Relaxed structures: P4/nmm CuMnAs(100) on P-3m1 Sb2Te(0001)

2 cells of CuMnAs(100) on 3 of Sb2Te(0001), with [01-1] along [1-100]; the film is strained by +3.3% and −1.0% in the plane and −1.2% along its normal. The learned potential PET-MAD placed the film on the substrate, for up to three pairs of terminations. DFT then relaxed up to 6 Å on each side of the interface, with the rest of the substrate held and the rest of the film rigid, and the same atoms of each slab alone.

The interface (14 As, 14 Cu, 14 Mn, 18 Sb and 9 Te atoms), relaxed in r2SCAN+rVV10:
69
Lattice="0 7.4751 0 -6.4736 -3.7375 0 0 0 43.2" pbc="T T F"
Te -2.158 -1.245 7.327
Te -4.315 2.493 7.327
Te 0 2.493 7.327
Sb -4.311 -2.487 9.006
Sb -6.469 1.25 9.006
Sb -2.153 1.25 9.006
Te -4.315 0.002 10.969
Te 0.001 0.002 10.969
Te -2.157 3.739 10.969
Sb -2.158 -1.246 12.888
Sb -4.316 2.492 12.888
Sb 0 2.492 12.888
Te -4.316 -2.492 14.579
Te -2.158 1.246 14.579
Te 0 4.983 14.579
Sb -4.316 0 17.13
Sb 0 0 17.13
Sb -2.158 3.737 17.13
Sb -4.313 2.484 18.64
Sb -2.14 6.235 18.642
Sb -6.451 -1.269 18.688
Sb -4.299 -2.447 20.709
Sb -6.456 1.278 20.926
Sb -2.219 1.296 20.919
Sb -6.396 -3.586 22.276
Sb -4.37 -0.124 22.417
Sb -2.102 3.763 22.521
Mn -6.41 -0.259 24.695
Mn -3.213 5.339 24.746
Cu -5.952 -3.157 24.781
As -1.968 0.047 24.782
As -5.101 1.953 24.753
Cu -2.678 2.424 24.772
As -5.074 -1.649 26.527
Mn -3.806 0.556 26.546
Mn -0.547 6.162 26.501
Cu -1.058 1.543 26.573
Cu -4.29 3.422 26.577
As -1.813 3.961 26.552
Cu -5.917 -3.124 28.401
Mn -6.421 -0.26 28.408
As -1.922 0.062 28.42
As -5.157 1.934 28.422
Cu -2.677 2.481 28.408
Mn -3.187 5.342 28.403
As -5.06 -1.637 30.27
Mn -3.778 0.584 30.27
Cu -1.06 1.554 30.27
Cu -4.297 3.423 30.27
As -1.823 3.969 30.27
Mn -0.541 6.19 30.27
Cu -5.915 -3.118 32.135
Mn -6.434 -0.278 32.135
As -1.914 0.074 32.135
As -5.151 1.943 32.135
Cu -2.678 2.489 32.135
Mn -3.197 5.328 32.135
As -5.06 -1.637 34
Mn -3.778 0.584 34
Cu -1.06 1.554 34
Cu -4.297 3.423 34
As -1.823 3.969 34
Mn -0.541 6.19 34
Cu -5.915 -3.118 35.865
Mn -6.434 -0.278 35.865
As -1.914 0.074 35.865
As -5.151 1.943 35.865
Cu -2.678 2.489 35.865
Mn -3.197 5.328 35.865

The strained slab of P4/nmm CuMnAs(100) alone (14 As, 14 Cu and 14 Mn atoms), relaxed in r2SCAN+rVV10:
42
Lattice="0 7.4751 0 -6.4736 -3.7375 0 0 0 25.6" pbc="T T F"
As -1.848 0.184 7.102
As -5.085 2.053 7.102
Cu -5.944 -3.174 7.42
Mn -6.342 -0.125 7.449
Cu -2.708 2.433 7.42
Mn -3.105 5.481 7.449
Mn -3.778 0.579 8.977
Mn -0.541 6.186 8.977
As -5.059 -1.639 9.073
Cu -1.087 1.502 9.143
Cu -4.324 3.371 9.143
As -1.822 3.967 9.072
Mn -6.42 -0.258 10.945
Mn -3.183 5.348 10.945
Cu -5.916 -3.124 10.954
As -1.921 0.058 10.95
As -5.158 1.927 10.95
Cu -2.679 2.483 10.954
As -5.054 -1.631 12.8
Mn -3.772 0.59 12.8
Cu -1.054 1.561 12.8
Cu -4.29 3.429 12.8
As -1.817 3.975 12.8
Mn -0.535 6.197 12.8
Cu -5.909 -3.111 14.665
Mn -6.428 -0.272 14.665
As -1.908 0.08 14.665
As -5.145 1.949 14.665
Cu -2.672 2.495 14.665
Mn -3.191 5.334 14.665
As -5.054 -1.631 16.531
Mn -3.772 0.59 16.531
Cu -1.054 1.561 16.531
Cu -4.29 3.429 16.531
As -1.817 3.975 16.531
Mn -0.535 6.197 16.531
Cu -5.909 -3.111 18.396
Mn -6.428 -0.272 18.396
As -1.908 0.08 18.396
As -5.145 1.949 18.396
Cu -2.672 2.495 18.396
Mn -3.191 5.334 18.396

The interface (14 As, 14 Cu, 14 Mn, 18 Sb and 9 Te atoms), relaxed in r2SCAN+rVV10:
69
Lattice="0 7.4751 0 -6.4736 -3.7375 0 0 0 43.2" pbc="T T F"
Sb -6.469 -3.735 7.14
Sb -4.311 0.003 7.14
Sb -2.154 3.74 7.14
Sb -6.468 -1.238 8.655
Sb -2.152 -1.238 8.655
Sb -4.31 2.499 8.655
Sb -4.319 -2.494 10.957
Sb -2.162 1.243 10.957
Sb -0.004 4.981 10.957
Sb -4.316 0 12.471
Sb 0 0 12.471
Sb -2.158 3.737 12.471
Te -2.158 -1.246 15.022
Te -4.316 2.492 15.022
Te 0 2.492 15.022
Sb -4.316 -2.492 16.712
Sb -2.158 1.246 16.712
Sb 0 4.983 16.712
Te -2.159 3.717 18.649
Te -6.426 -3.671 18.711
Te -4.304 0.007 18.766
Sb -6.423 -1.244 20.648
Sb -2.166 -1.206 20.611
Sb -4.226 2.536 20.632
Te -4.231 -2.373 22.278
Te -2.184 1.127 22.39
Te -6.281 1.429 22.71
Mn -4.124 1.302 24.761
Mn -0.833 6.851 24.797
As -6.097 -2.156 24.943
Cu -3.65 -1.688 24.936
As -2.793 3.474 24.894
Cu -0.385 3.897 24.934
As -2.73 -0.106 26.577
Mn -4.686 3.95 26.647
Cu -5.183 -0.635 26.718
As -5.953 1.759 26.668
Mn -1.469 2.094 26.679
Cu -1.942 4.969 26.713
Cu -3.555 -1.553 28.514
Mn -4.068 1.291 28.512
As -2.812 3.483 28.549
Cu -0.328 4.032 28.543
Mn -0.84 6.897 28.508
As -6.045 -2.13 28.551
Cu -5.182 -0.631 30.388
As -2.709 -0.085 30.388
As -5.946 1.784 30.388
Mn -1.427 2.137 30.388
Mn -4.663 4.006 30.388
Cu -1.945 4.976 30.388
As -6.037 -2.111 32.254
Cu -3.564 -1.565 32.254
Mn -4.082 1.274 32.254
As -2.8 3.496 32.254
Cu -0.327 4.041 32.254
Mn -0.846 6.88 32.254
Cu -5.182 -0.631 34.119
As -2.709 -0.085 34.119
As -5.946 1.784 34.119
Mn -1.427 2.137 34.119
Mn -4.663 4.006 34.119
Cu -1.945 4.976 34.119
As -6.037 -2.111 35.984
Cu -3.564 -1.565 35.984
Mn -4.082 1.274 35.984
As -2.8 3.496 35.984
Cu -0.327 4.041 35.984
Mn -0.846 6.88 35.984
